Relaxed structures from a DFT study of W on Zr's site in HfZrO4 (P21)

They can include metastable forms and reference structures, such as a clean host or a free molecule. Learned potentials proposed many of the starting structures, and made any amorphous part.

A periodic cell (Hf32O128WZr31, charge -2, atomic moments summing to 1.9 μB), relaxed in r2SCAN:
192
Lattice="10.1016 -10.1551 -0.0009 -10.1016 -10.1551 0.0009 -10.097 0 -10.5312" pbc="T T T"
Hf -13.95 -15.234 -10.351
Hf -3.856 -10.153 -10.357
Hf -13.98 -10.15 -10.365
Hf -8.921 -10.126 -10.372
Hf -13.971 -5.086 -10.364
Hf -8.911 -5.058 -10.352
Hf -8.936 -15.147 -10.342
Hf -18.989 -10.108 -10.318
O -7.905 -1.89 -9.873
O -7.712 -16.704 -9.77
O -12.944 -11.951 -9.838
O -2.852 -11.959 -9.843
O -7.895 -11.904 -9.848
O -12.922 -6.879 -9.824
O -7.886 -6.874 -9.832
O -2.817 -6.869 -9.834
O -5.24 -13.975 -9.372
O -10.319 -13.92 -9.322
O -15.366 -8.904 -9.305
O -10.286 -8.857 -9.33
O -5.248 -8.884 -9.343
O -0.311 -8.92 -9.305
O -10.287 -3.797 -9.328
O -5.229 -3.815 -9.339
O -10.203 -16.493 -9.13
O -5.153 -16.512 -9.112
O -15.313 -11.446 -9.132
O -10.289 -11.381 -9.145
O -5.234 -11.427 -9.123
O -0.198 -11.428 -9.146
O -10.268 -6.329 -9.117
O -5.215 -6.348 -9.126
O -12.974 -14.537 -8.601
O -2.88 -14.525 -8.612
O -7.939 -14.375 -8.615
O -2.915 -9.464 -8.596
O -12.99 -9.446 -8.617
O -7.939 -9.436 -8.607
O -7.942 -4.389 -8.591
W -8.762 -18.021 -8.514
O -8.029 -19.988 -8.442
Zr -13.941 -12.712 -8.062
Zr -3.871 -12.706 -8.066
Zr -8.93 -12.622 -8.064
Zr -8.905 -7.59 -8.062
Zr -3.85 -7.615 -8.07
Zr -8.891 -2.491 -8.092
Zr -13.958 -7.608 -8.049
Zr -6.334 -15.322 -7.795
Zr -11.223 -15.256 -7.718
Zr -16.296 -10.199 -7.699
Zr -11.282 -10.118 -7.73
Zr -6.223 -10.139 -7.736
Zr -1.153 -10.113 -7.717
Zr -6.221 -5.064 -7.732
Zr -11.271 -5.045 -7.734
O -7.212 -17.159 -7.264
O -12.251 -11.956 -7.196
O -2.158 -11.993 -7.193
O -7.219 -11.946 -7.18
O -12.249 -6.894 -7.185
O -7.192 -6.91 -7.188
O -2.173 -6.908 -7.197
O -7.145 -1.934 -7.192
O -4.904 -13.988 -6.712
O -9.909 -13.9 -6.672
O -14.937 -8.89 -6.653
O -9.912 -8.855 -6.668
O -4.865 -8.882 -6.668
O 0.225 -8.818 -6.718
O -9.902 -3.782 -6.674
O -4.859 -3.813 -6.667
O -4.874 -16.512 -6.464
O -14.931 -11.43 -6.453
O -9.913 -11.376 -6.463
O -4.852 -11.428 -6.467
O 0.206 -11.399 -6.476
O -9.896 -6.324 -6.462
O -4.848 -6.344 -6.457
O 0.042 -6.201 -6.314
O -7.261 -14.518 -5.982
O -2.204 -14.482 -5.97
O -12.294 -9.395 -5.964
O -7.246 -9.397 -5.964
O -2.19 -9.414 -5.971
O -2.214 -4.288 -5.976
O 2.911 -9.467 -5.928
O -7.227 -4.368 -5.946
Hf -6.262 -17.778 -5.481
Hf -6.227 -12.715 -5.466
Hf -1.165 -12.678 -5.454
Hf -1.142 -7.595 -5.453
Hf -11.273 -12.676 -5.441
Hf -11.269 -7.595 -5.435
Hf -6.214 -7.604 -5.429
Hf -6.216 -2.549 -5.424
Hf -8.943 -15.214 -5.084
Hf -3.896 -15.232 -5.124
Hf -3.867 -10.151 -5.106
Hf -13.977 -10.133 -5.085
Hf -8.917 -10.14 -5.089
Hf 1.174 -10.109 -5.139
Hf -8.922 -5.058 -5.096
Hf -3.854 -5.074 -5.097
O -2.846 -17.019 -4.571
O -7.896 -11.952 -4.578
O 2.2 -11.952 -4.586
O -2.837 -11.944 -4.57
O -7.896 -6.868 -4.562
O -2.833 -6.86 -4.561
O 2.193 -6.872 -4.577
O -2.84 -1.78 -4.561
O -5.238 -13.954 -4.086
O -0.192 -13.941 -4.074
O -10.288 -8.864 -4.07
O -5.235 -8.877 -4.07
O -0.188 -8.864 -4.08
O 4.858 -8.861 -4.066
O -5.233 -3.808 -4.061
O -0.202 -3.783 -4.056
O -5.226 -16.488 -3.863
O -0.178 -16.481 -3.866
O -10.275 -11.401 -3.868
O -5.22 -11.423 -3.877
O -0.173 -11.4 -3.88
O 4.878 -11.413 -3.861
O -5.231 -6.342 -3.85
O -0.163 -6.336 -3.787
O -2.891 -14.522 -3.357
O 2.156 -9.441 -3.35
O -2.883 -19.585 -3.345
O -7.938 -14.508 -3.326
O 2.161 -14.519 -3.344
O -7.938 -9.445 -3.332
O -2.89 -9.441 -3.348
O -2.884 -4.36 -3.339
Zr -3.861 -17.748 -2.799
Zr -8.913 -12.66 -2.79
Zr -3.859 -12.683 -2.811
Zr 1.196 -12.66 -2.814
Zr -8.922 -7.591 -2.797
Zr -3.866 -7.596 -2.792
Zr 1.196 -7.597 -2.792
Zr -3.859 -2.522 -2.795
Zr -6.228 -15.217 -2.477
Zr -1.181 -15.203 -2.471
Zr -6.212 -10.153 -2.476
Zr -11.273 -10.133 -2.455
Zr -1.176 -10.129 -2.482
Zr 3.874 -10.125 -2.481
Zr -1.175 -5.053 -2.451
Zr -6.233 -5.07 -2.449
O -2.139 -17.045 -1.923
O -7.176 -12.01 -1.947
O -2.148 -11.976 -1.939
O 2.899 -11.957 -1.937
O -7.217 -6.939 -1.9
O -2.164 -6.895 -1.909
O 2.909 -6.901 -1.929
O -2.153 -1.819 -1.922
O -4.856 -13.962 -1.416
O 0.171 -13.918 -1.416
O -4.846 -8.881 -1.4
O 0.181 -8.866 -1.41
O 5.237 -8.872 -1.408
O -9.924 -8.845 -1.411
O -4.866 -3.802 -1.417
O 0.196 -3.787 -1.394
O -4.838 -16.492 -1.197
O 0.229 -16.451 -1.198
O -9.9 -11.388 -1.213
O -4.832 -11.424 -1.211
O 0.201 -11.393 -1.212
O 5.247 -11.411 -1.199
O -4.878 -6.345 -1.181
O 0.202 -6.329 -1.171
O -2.196 -14.474 -0.706
O 2.829 -14.429 -0.736
O -7.176 -9.502 -0.695
O -2.194 -9.418 -0.7
O 2.849 -9.388 -0.712
O 7.899 -9.398 -0.706
O 2.876 -4.36 -0.693
O -2.194 -4.326 -0.694
Hf -1.119 -17.742 -0.167
Hf -6.211 -12.702 -0.18
Hf -1.173 -12.665 -0.182
Hf 3.878 -12.681 -0.172
Hf -1.169 -7.604 -0.168
Hf 3.891 -7.602 -0.174
Hf -1.154 -2.509 -0.164
Hf -6.287 -7.662 -0.137

A periodic cell (Hf32O128WZr31, charge -4), relaxed in r2SCAN:
192
Lattice="10.1016 -10.1551 -0.0009 -10.1016 -10.1551 0.0009 -10.097 0 -10.5312" pbc="T T T"
Hf -16.582 -7.874 -10.475
Hf -19.035 -10.186 -10.361
Hf -13.965 -10.163 -10.387
Hf -8.915 -10.116 -10.359
Hf -14.003 -5.114 -10.362
Hf -13.951 -15.235 -10.34
Hf -8.964 -15.178 -10.298
Hf -3.837 -10.154 -10.346
Hf -8.908 -5.044 -10.34
O -7.982 -2.004 -9.959
O -2.895 -11.994 -9.87
O -2.886 -6.922 -9.863
O -12.951 -11.962 -9.832
O -7.887 -11.889 -9.834
O -12.915 -6.863 -9.818
O -7.885 -6.876 -9.827
O -7.859 -16.749 -9.69
O -5.245 -13.973 -9.351
O -10.451 -16.351 -9.281
O -10.298 -13.856 -9.299
O -15.222 -8.927 -9.324
O -5.232 -8.887 -9.328
O -0.173 -8.851 -9.281
O -10.27 -8.841 -9.316
O -10.299 -3.798 -9.329
O -5.241 -3.81 -9.337
O -15.369 -11.433 -9.19
O -0.311 -11.44 -9.215
O -5.2 -16.522 -9.092
O -10.284 -11.353 -9.138
O -5.228 -11.422 -9.111
O -10.261 -6.322 -9.112
O -5.232 -6.344 -9.117
O -12.997 -14.535 -8.595
O -2.879 -14.523 -8.602
O -7.931 -14.358 -8.608
O -2.858 -9.464 -8.6
O -12.945 -9.445 -8.62
O -7.931 -9.428 -8.591
O -7.953 -4.398 -8.577
W -8.343 -18.29 -8.377
O 1.76 -10.194 -8.395
Zr -13.991 -12.664 -8.067
Zr -3.839 -12.69 -8.065
Zr -8.931 -12.611 -8.056
Zr -13.969 -7.614 -8.054
Zr -8.901 -7.58 -8.055
Zr -3.835 -7.617 -8.073
Zr -8.896 -2.438 -8.11
Zr -6.298 -15.247 -7.775
Zr -16.454 -10.09 -7.769
Zr -11.234 -15.248 -7.731
Zr -11.279 -10.114 -7.719
Zr -6.214 -10.136 -7.726
Zr -1.049 -10.061 -7.725
Zr -11.265 -5.036 -7.737
Zr -6.229 -5.05 -7.724
O -7.25 -17.015 -7.187
O -12.257 -11.959 -7.2
O -2.141 -11.973 -7.2
O -7.204 -11.939 -7.173
O -12.24 -6.894 -7.181
O -7.187 -6.911 -7.178
O -2.161 -6.925 -7.194
O -7.141 -1.98 -7.206
O -4.881 -13.959 -6.688
O -9.907 -13.898 -6.668
O -4.849 -8.877 -6.664
O -9.904 -8.849 -6.653
O -9.893 -3.769 -6.679
O -4.857 -3.801 -6.668
O -14.949 -8.849 -6.642
O 0.305 -8.833 -6.574
O -4.863 -16.486 -6.456
O -14.932 -11.409 -6.47
O -9.908 -11.374 -6.458
O -4.834 -11.412 -6.466
O 0.201 -11.399 -6.465
O -9.887 -6.317 -6.458
O -4.839 -6.338 -6.459
O 0.047 -6.205 -6.34
O -7.251 -14.478 -5.961
O -2.195 -14.478 -5.966
O -12.298 -9.392 -5.952
O -2.155 -9.406 -5.977
O -2.224 -4.287 -5.96
O -7.237 -9.399 -5.948
O -7.211 -4.387 -5.926
O 2.936 -9.523 -5.836
Hf -6.244 -17.779 -5.478
Hf -6.213 -12.691 -5.456
Hf -1.154 -12.674 -5.462
Hf -11.286 -12.678 -5.446
Hf -11.265 -7.59 -5.432
Hf -6.202 -7.597 -5.425
Hf -1.124 -7.591 -5.439
Hf -6.207 -2.529 -5.444
Hf -8.935 -15.222 -5.103
Hf -3.888 -15.228 -5.115
Hf -14.004 -10.129 -5.108
Hf -8.917 -10.134 -5.077
Hf -3.832 -10.14 -5.108
Hf 1.17 -10.12 -5.082
Hf -8.911 -5.056 -5.087
Hf -3.861 -5.073 -5.088
O -2.841 -17.016 -4.564
O 2.195 -11.994 -4.571
O -7.896 -11.944 -4.579
O -2.829 -11.948 -4.574
O 2.2 -6.885 -4.561
O -2.853 -1.778 -4.563
O -7.891 -6.881 -4.544
O -2.829 -6.856 -4.546
O -5.234 -13.953 -4.077
O -0.19 -13.944 -4.071
O -10.288 -8.862 -4.057
O -5.22 -8.878 -4.074
O -5.236 -3.804 -4.058
O -0.198 -3.79 -4.067
O -0.205 -8.86 -4.014
O 4.86 -8.855 -4.041
O -5.223 -16.489 -3.863
O -0.182 -16.481 -3.874
O -10.284 -11.404 -3.88
O -5.206 -11.426 -3.895
O -0.168 -11.408 -3.86
O 4.867 -11.403 -3.861
O -5.251 -6.351 -3.86
O -0.15 -6.332 -3.796
O -2.89 -19.584 -3.342
O 2.151 -14.557 -3.316
O -7.947 -14.535 -3.326
O -2.885 -14.528 -3.348
O -7.935 -9.458 -3.312
O -2.885 -9.461 -3.34
O 2.143 -9.45 -3.303
O -2.886 -4.357 -3.331
Zr -3.853 -17.745 -2.79
Zr -8.916 -12.678 -2.806
Zr -3.849 -12.685 -2.809
Zr 1.205 -12.683 -2.799
Zr -8.909 -7.582 -2.777
Zr -3.892 -7.594 -2.756
Zr 1.197 -7.591 -2.776
Zr -3.883 -2.525 -2.8
Zr -6.228 -15.218 -2.473
Zr -1.171 -15.214 -2.462
Zr -6.188 -10.17 -2.493
Zr -11.28 -10.127 -2.461
Zr -1.166 -10.122 -2.465
Zr 3.88 -10.12 -2.463
Zr -1.186 -5.072 -2.455
Zr -6.234 -5.121 -2.388
O -7.148 -12.077 -1.997
O -2.134 -17.048 -1.913
O -2.142 -11.976 -1.934
O 2.898 -11.959 -1.925
O -2.128 -6.93 -1.921
O 2.921 -6.916 -1.922
O -2.173 -1.822 -1.932
O -7.219 -6.985 -1.819
O -4.853 -13.968 -1.41
O 0.156 -13.925 -1.404
O -9.913 -8.859 -1.396
O -4.852 -8.914 -1.403
O 0.202 -8.864 -1.377
O 5.254 -8.869 -1.392
O -4.889 -3.785 -1.402
O 0.184 -3.803 -1.402
O -9.915 -11.419 -1.267
O -4.785 -6.313 -1.252
O -4.842 -16.489 -1.199
O 0.246 -16.467 -1.234
O -4.806 -11.447 -1.247
O 0.209 -11.395 -1.197
O 5.238 -11.401 -1.195
O 0.212 -6.329 -1.165
O -2.202 -14.472 -0.698
O 2.821 -14.443 -0.714
O -7.148 -9.716 -0.68
O -2.172 -9.412 -0.694
O 2.868 -9.389 -0.688
O 7.925 -9.428 -0.69
O -2.211 -4.355 -0.695
O 2.889 -4.396 -0.692
Hf -6.209 -12.698 -0.197
Hf -1.169 -12.664 -0.173
Hf 3.874 -12.685 -0.161
Hf -1.163 -7.597 -0.156
Hf 3.902 -7.598 -0.16
Hf -1.183 -2.533 -0.182
Hf -1.101 -17.725 -0.126

A periodic cell (Hf32O128WZr31, charge -3, atomic moments summing to 1 μB), relaxed in r2SCAN:
192
Lattice="10.1016 -10.1551 -0.0009 -10.1016 -10.1551 0.0009 -10.097 0 -10.5312" pbc="T T T"
Hf -16.519 -7.812 -10.527
Hf -13.955 -10.167 -10.389
Hf -3.846 -10.156 -10.354
Hf -8.915 -10.12 -10.364
Hf -13.998 -5.111 -10.361
Hf -13.955 -15.234 -10.346
Hf -8.973 -15.176 -10.306
Hf -19.028 -10.181 -10.345
Hf -8.911 -5.047 -10.342
O -2.887 -11.986 -9.861
O -2.885 -6.914 -9.861
O -7.97 -1.981 -9.939
O -12.949 -11.962 -9.834
O -7.888 -11.896 -9.839
O -12.921 -6.868 -9.82
O -7.887 -6.875 -9.829
O -7.845 -16.788 -9.68
O -5.246 -13.975 -9.352
O -10.419 -16.378 -9.264
O -10.294 -13.865 -9.31
O -15.242 -8.933 -9.338
O -5.235 -8.888 -9.334
O -10.272 -8.844 -9.326
O -0.157 -8.849 -9.295
O -10.297 -3.795 -9.326
O -5.239 -3.809 -9.337
O -15.357 -11.436 -9.172
O -0.287 -11.433 -9.202
O -5.206 -16.531 -9.09
O -10.283 -11.36 -9.14
O -5.229 -11.425 -9.114
O -10.264 -6.322 -9.114
O -5.235 -6.341 -9.119
O -12.994 -14.534 -8.599
O -2.882 -14.527 -8.601
O -7.937 -14.381 -8.611
O -2.865 -9.459 -8.606
O -12.95 -9.445 -8.621
O -7.931 -9.43 -8.598
O -7.953 -4.396 -8.579
W -8.44 -18.227 -8.35
O 1.823 -10.144 -8.382
Zr -13.976 -12.676 -8.065
Zr -3.847 -12.694 -8.065
Zr -8.926 -12.617 -8.057
Zr -13.958 -7.612 -8.054
Zr -8.901 -7.583 -8.06
Zr -3.848 -7.611 -8.074
Zr -8.892 -2.447 -8.099
Zr -6.297 -15.251 -7.763
Zr -16.4 -10.114 -7.781
Zr -11.236 -15.249 -7.731
Zr -11.275 -10.114 -7.723
Zr -6.217 -10.136 -7.729
Zr -1.088 -10.079 -7.732
Zr -6.231 -5.051 -7.724
Zr -11.263 -5.036 -7.737
O -7.257 -17.012 -7.167
O -12.256 -11.956 -7.199
O -2.147 -11.976 -7.198
O -7.203 -11.941 -7.176
O -12.241 -6.891 -7.182
O -7.191 -6.91 -7.18
O -2.171 -6.918 -7.196
O -7.133 -1.974 -7.208
O -4.882 -13.961 -6.687
O -9.909 -13.899 -6.673
O -14.953 -8.85 -6.656
O -4.85 -8.879 -6.667
O -9.906 -8.849 -6.658
O 0.292 -8.83 -6.651
O -9.893 -3.768 -6.675
O -4.856 -3.798 -6.666
O -4.858 -16.488 -6.453
O -14.94 -11.398 -6.477
O -9.907 -11.377 -6.46
O -4.837 -11.413 -6.465
O 0.195 -11.397 -6.468
O -9.887 -6.316 -6.46
O -4.844 -6.336 -6.455
O 0.045 -6.21 -6.34
O -7.253 -14.471 -5.959
O -2.193 -14.475 -5.968
O -12.299 -9.387 -5.958
O -7.24 -9.398 -5.952
O -2.157 -9.412 -5.978
O -2.226 -4.285 -5.963
O 2.911 -9.473 -5.91
O -7.215 -4.381 -5.928
Hf -6.235 -17.767 -5.467
Hf -6.215 -12.689 -5.453
Hf -1.158 -12.674 -5.457
Hf -11.282 -12.678 -5.445
Hf -11.263 -7.589 -5.435
Hf -6.205 -7.6 -5.428
Hf -1.139 -7.587 -5.445
Hf -6.206 -2.533 -5.442
Hf -8.935 -15.222 -5.102
Hf -3.882 -15.224 -5.112
Hf -13.992 -10.13 -5.106
Hf -8.917 -10.136 -5.082
Hf -3.84 -10.141 -5.107
Hf 1.178 -10.117 -5.109
Hf -8.913 -5.056 -5.089
Hf -3.862 -5.069 -5.088
O -2.839 -17.015 -4.564
O 2.201 -11.976 -4.582
O -7.894 -11.939 -4.575
O -2.829 -11.943 -4.571
O 2.205 -6.874 -4.558
O -2.854 -1.778 -4.567
O -7.888 -6.876 -4.546
O -2.831 -6.852 -4.55
O -5.234 -13.951 -4.077
O -0.187 -13.941 -4.072
O -10.287 -8.862 -4.059
O -5.223 -8.877 -4.076
O -0.19 -8.862 -4.052
O 4.861 -8.86 -4.054
O -5.237 -3.804 -4.056
O -0.198 -3.79 -4.067
O -5.22 -16.488 -3.861
O -0.182 -16.479 -3.875
O -10.282 -11.403 -3.875
O -5.206 -11.422 -3.886
O -0.166 -11.404 -3.869
O 4.87 -11.404 -3.866
O -5.244 -6.351 -3.849
O -0.154 -6.335 -3.794
O -2.886 -19.584 -3.341
O -7.944 -14.526 -3.326
O -2.883 -14.522 -3.349
O 2.152 -14.549 -3.318
O -7.936 -9.455 -3.314
O -2.882 -9.45 -3.344
O 2.157 -9.448 -3.332
O -2.885 -4.356 -3.332
Zr -3.851 -17.747 -2.793
Zr -8.918 -12.677 -2.806
Zr -3.852 -12.685 -2.808
Zr 1.202 -12.675 -2.806
Zr -8.917 -7.585 -2.79
Zr -3.889 -7.598 -2.76
Zr 1.203 -7.592 -2.785
Zr -3.878 -2.524 -2.801
Zr -6.229 -15.218 -2.473
Zr -1.172 -15.208 -2.467
Zr -6.199 -10.169 -2.491
Zr -11.276 -10.128 -2.457
Zr -1.165 -10.126 -2.478
Zr 3.879 -10.126 -2.465
Zr -1.182 -5.066 -2.454
Zr -6.236 -5.112 -2.4
O -7.159 -12.058 -1.983
O -2.133 -17.045 -1.917
O -2.144 -11.971 -1.936
O 2.898 -11.967 -1.93
O -2.144 -6.916 -1.917
O 2.919 -6.913 -1.923
O -2.169 -1.819 -1.929
O -7.221 -6.993 -1.828
O -4.855 -13.966 -1.412
O 0.163 -13.924 -1.404
O -9.905 -8.855 -1.394
O -4.865 -8.907 -1.408
O 0.195 -8.865 -1.398
O 5.252 -8.873 -1.4
O -4.886 -3.796 -1.405
O 0.184 -3.797 -1.399
O -9.912 -11.412 -1.25
O -4.842 -16.492 -1.2
O 0.245 -16.467 -1.232
O -4.814 -11.442 -1.236
O 0.211 -11.394 -1.205
O 5.239 -11.409 -1.197
O -4.832 -6.338 -1.21
O 0.209 -6.329 -1.169
O -2.199 -14.471 -0.701
O 2.823 -14.459 -0.708
O -7.155 -9.667 -0.66
O -2.175 -9.41 -0.702
O 2.861 -9.39 -0.7
O 7.925 -9.423 -0.689
O 2.884 -4.388 -0.692
O -2.213 -4.348 -0.693
Hf -6.212 -12.703 -0.195
Hf -1.168 -12.66 -0.178
Hf 3.872 -12.689 -0.163
Hf -1.163 -7.596 -0.161
Hf 3.898 -7.6 -0.164
Hf -1.181 -2.531 -0.177
Hf -1.118 -17.722 -0.138

A periodic cell (Hf32O128WZr31, charge -1, atomic moments summing to 1 μB), relaxed in r2SCAN:
192
Lattice="10.1016 -10.1551 -0.0009 -10.1016 -10.1551 0.0009 -10.097 0 -10.5312" pbc="T T T"
Hf -13.964 -15.24 -10.352
Hf -13.971 -10.154 -10.358
Hf -8.922 -10.144 -10.364
Hf -13.962 -5.07 -10.359
Hf -8.919 -5.075 -10.362
Hf -8.899 -15.224 -10.348
Hf -3.864 -10.159 -10.346
Hf -19.043 -10.108 -10.334
O -7.783 -16.896 -9.79
O -12.939 -11.952 -9.832
O -2.848 -11.96 -9.834
O -7.888 -11.921 -9.834
O -12.922 -6.872 -9.824
O -7.889 -6.868 -9.827
O -2.839 -6.881 -9.827
O -7.875 -1.755 -9.818
O -5.231 -13.966 -9.363
O -10.294 -13.965 -9.334
O -15.349 -8.885 -9.329
O -10.293 -8.877 -9.33
O -5.259 -8.886 -9.336
O -0.333 -8.948 -9.266
O -10.284 -3.807 -9.341
O -5.237 -3.809 -9.339
O -10.266 -16.524 -9.153
O -5.166 -16.498 -9.119
O -15.313 -11.429 -9.118
O -10.281 -11.416 -9.128
O -5.233 -11.431 -9.115
O -0.174 -11.438 -9.119
O -5.223 -6.35 -9.123
O -10.269 -6.342 -9.119
O -7.953 -19.587 -8.592
O -12.98 -14.531 -8.609
O -2.873 -14.518 -8.615
O -7.924 -14.441 -8.626
O -2.937 -9.476 -8.58
O -12.986 -9.445 -8.612
O -7.942 -9.439 -8.606
O -7.93 -4.359 -8.617
W -8.927 -17.871 -8.202
Zr -13.95 -12.699 -8.063
Zr -8.916 -12.662 -8.067
Zr -3.874 -12.703 -8.058
Zr -13.957 -7.614 -8.054
Zr -8.911 -7.606 -8.058
Zr -3.853 -7.625 -8.064
Zr -8.913 -2.527 -8.07
Zr -6.3 -15.302 -7.758
Zr -11.245 -15.247 -7.735
Zr -16.323 -10.158 -7.729
Zr -11.28 -10.14 -7.727
Zr -6.232 -10.145 -7.731
Zr -1.173 -10.135 -7.704
Zr -11.28 -5.068 -7.732
Zr -6.224 -5.071 -7.736
O -7.237 -17.123 -7.215
O -12.256 -11.97 -7.187
O -7.222 -11.957 -7.176
O -2.164 -11.997 -7.183
O -12.257 -6.899 -7.178
O -7.208 -6.9 -7.183
O -2.165 -6.907 -7.187
O -7.202 -1.836 -7.19
O -4.891 -13.992 -6.694
O -9.917 -13.943 -6.678
O -14.961 -8.901 -6.671
O -9.921 -8.876 -6.665
O -4.88 -8.885 -6.661
O -9.921 -3.805 -6.676
O -4.87 -3.81 -6.679
O 0.219 -8.864 -6.649
O -9.935 -16.465 -6.464
O -4.878 -16.524 -6.455
O -14.947 -11.43 -6.459
O -9.909 -11.408 -6.454
O -4.857 -11.434 -6.455
O 0.194 -11.419 -6.461
O -9.902 -6.342 -6.456
O -4.854 -6.345 -6.458
O -7.265 -14.495 -5.976
O -2.209 -14.49 -5.969
O -12.306 -9.4 -5.966
O -7.262 -9.397 -5.963
O -2.206 -9.397 -5.959
O -7.254 -4.332 -5.972
O -2.205 -4.316 -5.977
O 2.878 -9.456 -5.949
Hf -6.261 -17.79 -5.458
Hf -1.144 -7.602 -5.453
Hf -11.275 -12.69 -5.436
Hf -6.231 -12.709 -5.449
Hf -1.179 -12.696 -5.441
Hf -11.269 -7.612 -5.425
Hf -6.219 -7.612 -5.432
Hf -6.224 -2.535 -5.438
Hf -8.942 -15.235 -5.111
Hf -3.894 -15.239 -5.108
Hf -8.925 -10.151 -5.084
Hf -3.878 -10.155 -5.091
Hf -13.983 -10.146 -5.092
Hf 1.171 -10.141 -5.099
Hf -8.924 -5.071 -5.094
Hf -3.864 -5.078 -5.101
O -2.842 -17.023 -4.56
O 2.203 -11.956 -4.569
O -7.891 -11.945 -4.561
O -2.842 -11.944 -4.561
O -7.893 -6.866 -4.557
O -2.834 -6.862 -4.561
O 2.196 -6.874 -4.566
O -2.841 -1.786 -4.563
O -5.243 -13.956 -4.079
O -0.193 -13.959 -4.076
O -10.292 -8.876 -4.055
O -5.245 -8.877 -4.063
O -0.205 -8.878 -4.055
O 4.861 -8.873 -4.067
O -5.238 -3.8 -4.077
O -0.196 -3.8 -4.072
O -5.226 -16.49 -3.852
O -0.174 -16.496 -3.856
O -0.174 -11.416 -3.858
O 4.874 -11.415 -3.859
O -5.223 -6.341 -3.858
O -0.175 -6.339 -3.857
O -10.276 -11.417 -3.849
O -5.228 -11.417 -3.85
O -2.892 -14.521 -3.352
O 2.164 -14.518 -3.351
O -2.889 -19.596 -3.344
O -7.938 -14.516 -3.346
O -7.941 -9.439 -3.334
O -2.896 -9.449 -3.34
O 2.161 -9.435 -3.349
O -2.886 -4.36 -3.347
Zr -3.865 -17.756 -2.796
Zr -8.912 -12.681 -2.794
Zr -3.867 -12.685 -2.799
Zr 1.19 -12.68 -2.801
Zr -8.905 -7.595 -2.786
Zr -3.857 -7.604 -2.803
Zr 1.186 -7.601 -2.798
Zr -3.863 -2.523 -2.799
Zr -6.234 -15.219 -2.472
Zr -1.186 -15.222 -2.468
Zr -11.288 -10.141 -2.454
Zr -6.233 -10.138 -2.453
Zr -1.18 -10.142 -2.469
Zr 3.871 -10.136 -2.467
Zr -6.227 -5.059 -2.472
Zr -1.181 -5.06 -2.467
O -2.148 -17.06 -1.911
O -7.208 -11.974 -1.915
O -2.161 -11.981 -1.921
O 2.891 -11.966 -1.927
O -7.197 -6.892 -1.919
O -2.152 -6.904 -1.921
O 2.891 -6.895 -1.919
O -2.154 -1.827 -1.921
O -4.873 -13.957 -1.413
O 0.168 -13.948 -1.418
O -9.927 -8.866 -1.382
O -4.858 -8.88 -1.401
O 0.184 -8.879 -1.404
O 5.23 -8.875 -1.407
O -4.866 -3.799 -1.419
O 0.183 -3.797 -1.409
O -4.853 -16.494 -1.195
O 0.224 -16.487 -1.201
O -9.904 -11.403 -1.186
O -4.858 -11.417 -1.188
O 0.194 -11.413 -1.196
O 5.244 -11.414 -1.195
O -4.845 -6.333 -1.196
O 0.199 -6.337 -1.198
O -2.206 -14.486 -0.705
O 2.84 -14.453 -0.729
O -7.263 -9.372 -0.696
O -2.2 -9.408 -0.7
O 2.841 -9.396 -0.708
O 7.891 -9.416 -0.7
O -2.194 -4.33 -0.705
O 2.843 -4.32 -0.702
Hf -1.139 -17.763 -0.157
Hf -6.227 -12.688 -0.165
Hf -1.169 -12.694 -0.175
Hf 3.88 -12.687 -0.168
Hf -6.206 -7.597 -0.161
Hf -1.168 -7.613 -0.17
Hf 3.884 -7.611 -0.171
Hf -1.165 -2.525 -0.163
